Relaxed crystal structures

Ca2Ag2SiO5 (P4/nbm), relaxed in r2SCAN:
{"group": "P4/nbm", "origin": 2, "cell": {"a": 6.018, "c": 7.795}, "sites": [["Ag", "4e", 0, 0, 0], ["Ca", "4g", 0.25, 0.25, 0.3077], ["Si", "2d", 0.75, 0.25, 0.5], ["O", "2a", 0.25, 0.25, 0], ["O", "8m", 0.0988, 0.9012, 0.3652]]}

Ca2Ag2SiO5 (P21/m), relaxed in r2SCAN:
{"group": "P2_1/m", "cell": {"a": 5.22, "b": 6.78, "c": 10.08, "beta": 109.49}, "sites": [["Ca", "2a", 0, 0, 0], ["Ca", "2e", 0.6215, 0.75, 0.243], ["Si", "2e", 0.4815, 0.25, 0.108], ["O", "2e", 0.7894, 0.25, 0.0958], ["O", "2e", 0.2444, 0.25, 0.948], ["O", "4f", 0.4196, 0.0474, 0.1791], ["O", "2e", 0.7124, 0.75, 0.4733], ["Ag", "2e", 0.0515, 0.25, 0.3137], ["Ag", "2d", 0.5, 0, 0.5]]}

Ca2Ag2SiO5 (C2/m), relaxed in r2SCAN:
{"group": "C2/m", "cell": {"a": 17.099, "b": 6.892, "c": 5.188, "beta": 103.85}, "sites": [["Ag", "8j", 0.0618, 0.2043, 0.8588], ["Ca", "4e", 0.25, 0.25, 0], ["Ca", "4i", 0.401, 0, 0.5986], ["Si", "4i", 0.1893, 0, 0.3814], ["O", "4h", 0, 0.3042, 0.5], ["O", "4i", 0.2001, 0, 0.6987], ["O", "4i", 0.2782, 0, 0.3026], ["O", "8j", 0.1451, 0.1983, 0.2342]]}

Ca2Ag2SiO5 (Ama2), relaxed in r2SCAN:
{"group": "Ama2", "cell": {"a": 6.733, "b": 71.702, "c": 5.078}, "sites": [["Ag", "4b", 0.25, 0.0017, 0], ["Ag", "4b", 0.25, 0.047, 0.0294], ["Ag", "4b", 0.25, 0.4101, 0.6545], ["Ag", "4b", 0.25, 0.4578, 0.5154], ["Ag", "8c", 0.0001, 0.0624, 0.5493], ["Ag", "8c", 0.0007, 0.4788, 0.0019], ["Ca", "4b", 0.25, 0.1, 0.7321], ["Ca", "4b", 0.25, 0.1766, 0.2711], ["Ca", "4b", 0.25, 0.2548, 0.7519], ["Ca", "4b", 0.25, 0.333, 0.2691], ["Ca", "8c", 0, 0.2891, 0.2611], ["Ca", "8c", 0.0019, 0.3671, 0.7609], ["Si", "4b", 0.25, 0.1478, 0.8351], ["Si", "4b", 0.25, 0.226, 0.1885], ["Si", "4b", 0.25, 0.3042, 0.8335], ["Si", "4b", 0.25, 0.3826, 0.1779], ["O", "4b", 0.25, 0.0235, 0.2662], ["O", "4b", 0.25, 0.0695, 0.7779], ["O", "4b", 0.25, 0.1266, 0.9698], ["O", "4b", 0.25, 0.1471, 0.5153], ["O", "4b", 0.25, 0.2048, 0.0588], ["O", "4b", 0.25, 0.2254, 0.5086], ["O", "4b", 0.25, 0.283, 0.9634], ["O", "4b", 0.25, 0.3036, 0.5134], ["O", "4b", 0.25, 0.3611, 0.0548], ["O", "4b", 0.25, 0.3816, 0.5008], ["O", "4b", 0.25, 0.4375, 0.8038], ["O", "4b", 0.25, 0.4795, 0.2415], ["O", "8c", 0.0464, 0.3918, 0.0607], ["O", "8c", 0.0552, 0.1581, 0.9642], ["O", "8c", 0.0552, 0.2363, 0.058], ["O", "8c", 0.0551, 0.3145, 0.964]]}

Ca2Ag2SiO5 (C2), relaxed in r2SCAN:
{"group": "C2", "cell": {"a": 71.428, "b": 5.077, "c": 6.819, "beta": 93.73}, "sites": [["Ca", "4c", 0.0973, 0.78, 0.1423], ["Ca", "4c", 0.1768, 0.2736, 0.2007], ["Ca", "4c", 0.2452, 0.2516, 0.7469], ["Ca", "4c", 0.1669, 0.7751, 0.6934], ["Ca", "4c", 0.2109, 0.7627, 0.9736], ["Ca", "4c", 0.2109, 0.7626, 0.4738], ["Ca", "4c", 0.1335, 0.2615, 0.9196], ["Ca", "4c", 0.1332, 0.2607, 0.4214], ["Si", "4c", 0.1478, 0.8353, 0.1805], ["Si", "4c", 0.226, 0.1893, 0.2338], ["Si", "4c", 0.1958, 0.3362, 0.7134], ["Si", "4c", 0.1184, 0.6937, 0.6603], ["O", "4c", 0.1265, 0.9691, 0.165], ["O", "4c", 0.1473, 0.5155, 0.1805], ["O", "4c", 0.2048, 0.0573, 0.2196], ["O", "4c", 0.2252, 0.5097, 0.2333], ["O", "4c", 0.2171, 0.4677, 0.728], ["O", "4c", 0.1965, 0.0158, 0.7137], ["O", "4c", 0.1392, 0.5483, 0.6743], ["O", "4c", 0.121, 0.008, 0.6638], ["O", "4c", 0.1081, 0.5777, 0.8535], ["O", "4c", 0.1083, 0.5837, 0.4509], ["O", "4c", 0.1583, 0.9636, 0.9956], ["O", "4c", 0.1582, 0.9642, 0.3802], ["O", "4c", 0.2364, 0.0605, 0.0478], ["O", "4c", 0.2364, 0.0606, 0.4339], ["O", "4c", 0.1854, 0.4648, 0.8993], ["O", "4c", 0.1854, 0.4651, 0.5133], ["O", "4c", 0.0735, 0.9266, 0.9272], ["O", "4c", 0.0753, 0.9382, 0.3322], ["O", "4c", 0.0251, 0.3605, 0.7787], ["O", "4c", 0.0183, 0.8224, 0.272], ["Ag", "4c", 0.0872, 0.2804, 0.8557], ["Ag", "4c", 0.0873, 0.2927, 0.4215], ["Ag", "4c", 0.0728, 0.8453, 0.6274], ["Ag", "4c", 0.0477, 0.1229, 0.8728], ["Ag", "4c", 0.0466, 0.9156, 0.2851], ["Ag", "4c", 0.0207, 0.5962, 0.0196], ["Ag", "4c", 0.021, 0.5925, 0.5275], ["Ag", "4c", -0.0028, 1.0993, 0.2468]]}

Ca2Ag2SiO5 (P-1), relaxed in r2SCAN:
{"group": "P-1", "cell": {"a": 6.273, "b": 5.849, "c": 9.882, "alpha": 64.16, "beta": 86.45, "gamma": 103.86}, "sites": [["Ca", "2i", 0.803, 0.8235, 0.1335], ["Ca", "2i", 0.2179, 0.5096, 0.0915], ["Si", "2i", 0.3335, 0.9698, 0.2282], ["O", "2i", 0.4271, 0.1924, 0.0521], ["O", "2i", 0.1108, 0.7214, 0.2608], ["O", "2i", 0.2779, 0.1305, 0.3242], ["O", "2i", 0.5296, 0.8336, 0.2976], ["O", "2i", -0.016, 0.2353, 0.0321], ["Ag", "1b", 0, 0, 0.5], ["Ag", "1f", 0.5, 0, 0.5], ["Ag", "1g", 0, 0.5, 0.5], ["Ag", "1h", 0.5, 0.5, 0.5]]}

Ca2Ag2SiO5 (P-1), relaxed in r2SCAN:
{"group": "P-1", "cell": {"a": 5.26, "b": 7.033, "c": 9.597, "alpha": 90.29, "beta": 75.54, "gamma": 90.55}, "sites": [["Ca", "1a", 0, 0, 0], ["Ca", "1c", 0, 0.5, 0], ["Ca", "2i", 0.3289, 0.756, 0.2208], ["Si", "2i", 0.3796, 0.2471, 0.0953], ["O", "2i", 0.6977, 0.252, 0.0498], ["O", "2i", 0.2846, 0.253, 0.9414], ["O", "2i", 0.2385, 0.0596, 0.1792], ["O", "2i", 0.2427, 0.438, 0.1838], ["O", "2i", 0.3334, 0.7501, 0.4502], ["Ag", "2i", 0.9907, 0.3266, 0.3797], ["Ag", "1f", 0.5, 0, 0.5], ["Ag", "1h", 0.5, 0.5, 0.5]]}

Ca2Ag2SiO5 (C2), no spin, relaxed in r2SCAN:
{"group": "C2", "cell": {"a": 71.619, "b": 5.098, "c": 6.767, "beta": 89.4}, "sites": [["Ca", "4c", 0.1011, 0.72, 0.2698], ["Ca", "4c", 0.1769, 0.2706, 0.2583], ["Ca", "4c", 0.2452, 0.2506, 0.7506], ["Ca", "4c", 0.1673, 0.7709, 0.7589], ["Ca", "4c", 0.211, 0.7606, 0.0044], ["Ca", "4c", 0.211, 0.7605, 0.5044], ["Ca", "4c", 0.1336, 0.2532, 0.0078], ["Ca", "4c", 0.1332, 0.2548, 0.5162], ["Si", "4c", 0.1482, 0.8324, 0.2607], ["Si", "4c", 0.226, 0.1875, 0.2527], ["Si", "4c", 0.196, 0.3336, 0.756], ["Si", "4c", 0.1192, 0.6879, 0.7587], ["O", "4c", 0.1269, 0.9673, 0.2617], ["O", "4c", 0.1471, 0.514, 0.2601], ["O", "4c", 0.2049, 0.0565, 0.2551], ["O", "4c", 0.2254, 0.5067, 0.2527], ["O", "4c", 0.2172, 0.4649, 0.7537], ["O", "4c", 0.1967, 0.0145, 0.7558], ["O", "4c", 0.1399, 0.5433, 0.7636], ["O", "4c", 0.1215, 0.0007, 0.7642], ["O", "4c", 0.1084, 0.5705, 0.9601], ["O", "4c", 0.109, 0.5682, 0.5638], ["O", "4c", 0.1586, 0.961, 0.0667], ["O", "4c", 0.1585, 0.9602, 0.4531], ["O", "4c", 0.2364, 0.0578, 0.0574], ["O", "4c", 0.2364, 0.0579, 0.4456], ["O", "4c", 0.1857, 0.4629, 0.9514], ["O", "4c", 0.1857, 0.463, 0.5629], ["O", "4c", 0.0588, 0.2106, 0.7661], ["O", "4c", 0.0704, 0.7699, 0.2681], ["O", "4c", 0.0182, 0.7938, 0.7522], ["O", "4c", 0.0253, 0.2595, 0.2522], ["Ag", "4c", 0.0833, 0.4058, 0.8466], ["Ag", "4c", 0.0621, 0.9753, 0.0175], ["Ag", "4c", 0.0624, 0.9886, 0.5128], ["Ag", "4c", 0.0209, 1.0296, 0.0018], ["Ag", "4c", 0.021, 1.0284, 0.5023], ["Ag", "4c", 0.0393, 0.5115, 0.7581], ["Ag", "4c", 0.0484, 0.5055, 0.2616], ["Ag", "4c", 0.0038, 0.5319, 0.2506]]}

Ca2Ag2SiO5 (P-1), relaxed in r2SCAN:
{"group": "P-1", "cell": {"a": 5.827, "b": 5.841, "c": 18.63, "alpha": 81.19, "beta": 86.29, "gamma": 62.74}, "sites": [["Ag", "2i", 0.1745, 0.1209, 0.0818], ["Ag", "2i", 0.1796, 0.6071, 0.0831], ["Ag", "2i", 0.3014, 0.3999, 0.9282], ["Ag", "2i", 0.3133, 0.9072, 0.9036], ["Ca", "2i", 0.1873, 0.4804, 0.4179], ["Ca", "2i", 0.1914, 0.8977, 0.5822], ["Ca", "2i", 0.294, 0.1912, 0.2524], ["Ca", "2i", 0.306, 0.4433, 0.7488], ["Si", "2i", -0.0017, 0.1285, 0.7465], ["Si", "2i", 0.4983, 0.7915, 0.4164], ["O", "2i", 0.0015, 0.5824, 0.8462], ["O", "2i", 0.0369, 0.5961, 0.3001], ["O", "2i", 0.047, 0.8948, 0.6997], ["O", "2i", 0.24, 0.8209, 0.4632], ["O", "2i", 0.2414, 0.2847, 0.5368], ["O", "2i", 0.2695, 0.8179, 0.2093], ["O", "2i", 0.276, 0.027, 0.7902], ["O", "2i", 0.3437, 0.816, 0.0168], ["O", "2i", 0.4419, 0.0758, 0.3705], ["O", "2i", 0.4476, 0.4459, 0.6298]]}

Ca2SiO4 (Fddd), no spin, relaxed in r2SCAN:
{"group": "Fddd", "origin": 2, "cell": {"a": 6.139, "b": 12.181, "c": 9.809}, "sites": [["Si", "8a", 0.125, 0.125, 0.125], ["Ca", "16g", 0.125, 0.125, 0.4373], ["O", "32h", 0.9689, 0.0551, 0.2292]]}

Ca2Ag2SiO5 (P-1), no spin, relaxed in r2SCAN:
{"group": "P-1", "cell": {"a": 5.831, "b": 5.84, "c": 37.201, "alpha": 90.49, "beta": 93.05, "gamma": 63.21}, "sites": [["Ag", "2i", 0.1803, 0.1485, 0.0481], ["Ag", "2i", 0.1814, 0.6486, 0.0479], ["Ag", "2i", 0.6785, 0.6492, 0.0482], ["Ag", "2i", 0.6777, 0.1493, 0.0405], ["O", "2i", 0.3397, 0.8262, 0.016], ["O", "2i", 0.0205, 0.4733, 0.0797], ["Ag", "2i", 0.5395, 0.4596, 0.1291], ["Ag", "2i", 0.5457, 0.9451, 0.1299], ["Ag", "2i", 0.0596, 0.934, 0.1251], ["Ag", "2i", 0.0556, 0.4349, 0.1362], ["O", "2i", 0.7003, 0.1259, 0.0974], ["O", "2i", 0.3755, 0.7858, 0.1647], ["Ca", "2i", 0.687, 0.6031, 0.2137], ["Ca", "2i", 0.0866, 0.9688, 0.2132], ["Si", "2i", 0.3945, 0.2845, 0.2143], ["O", "2i", 0.4372, 0.0296, 0.2373], ["O", "2i", 0.3535, 0.5391, 0.2373], ["O", "2i", 0.6548, 0.2129, 0.1926], ["O", "2i", 0.1102, 0.3649, 0.1925], ["Ca", "2i", 0.6082, 0.9648, 0.2956], ["Ca", "2i", 0.2301, 0.5862, 0.2955], ["Si", "2i", 0.9193, 0.2751, 0.295], ["O", "2i", 0.6695, 0.3242, 0.3181], ["O", "2i", 0.1872, 0.2204, 0.3181], ["O", "2i", 0.8556, 0.5388, 0.2722], ["O", "2i", 0.9649, 0.0176, 0.2721], ["Ca", "2i", 0.2624, 0.0764, 0.3771], ["Ca", "2i", 0.6407, 0.4538, 0.3771], ["Si", "2i", 0.9516, 0.7651, 0.3773], ["O", "2i", 0.2025, 0.7149, 0.3544], ["O", "2i", 0.6826, 0.821, 0.3544], ["O", "2i", 0.0139, 0.5026, 0.4001], ["O", "2i", 0.9073, 0.022, 0.4001], ["Ca", "2i", 0.1728, 0.444, 0.4591], ["Ca", "2i", 0.795, 0.0662, 0.4591], ["Si", "2i", 0.4839, 0.755, 0.459], ["O", "2i", 0.2331, 0.805, 0.482], ["O", "2i", 0.7527, 0.6994, 0.482], ["O", "2i", 0.4214, 0.0176, 0.4362], ["O", "2i", 0.5282, 0.4982, 0.4361]]}
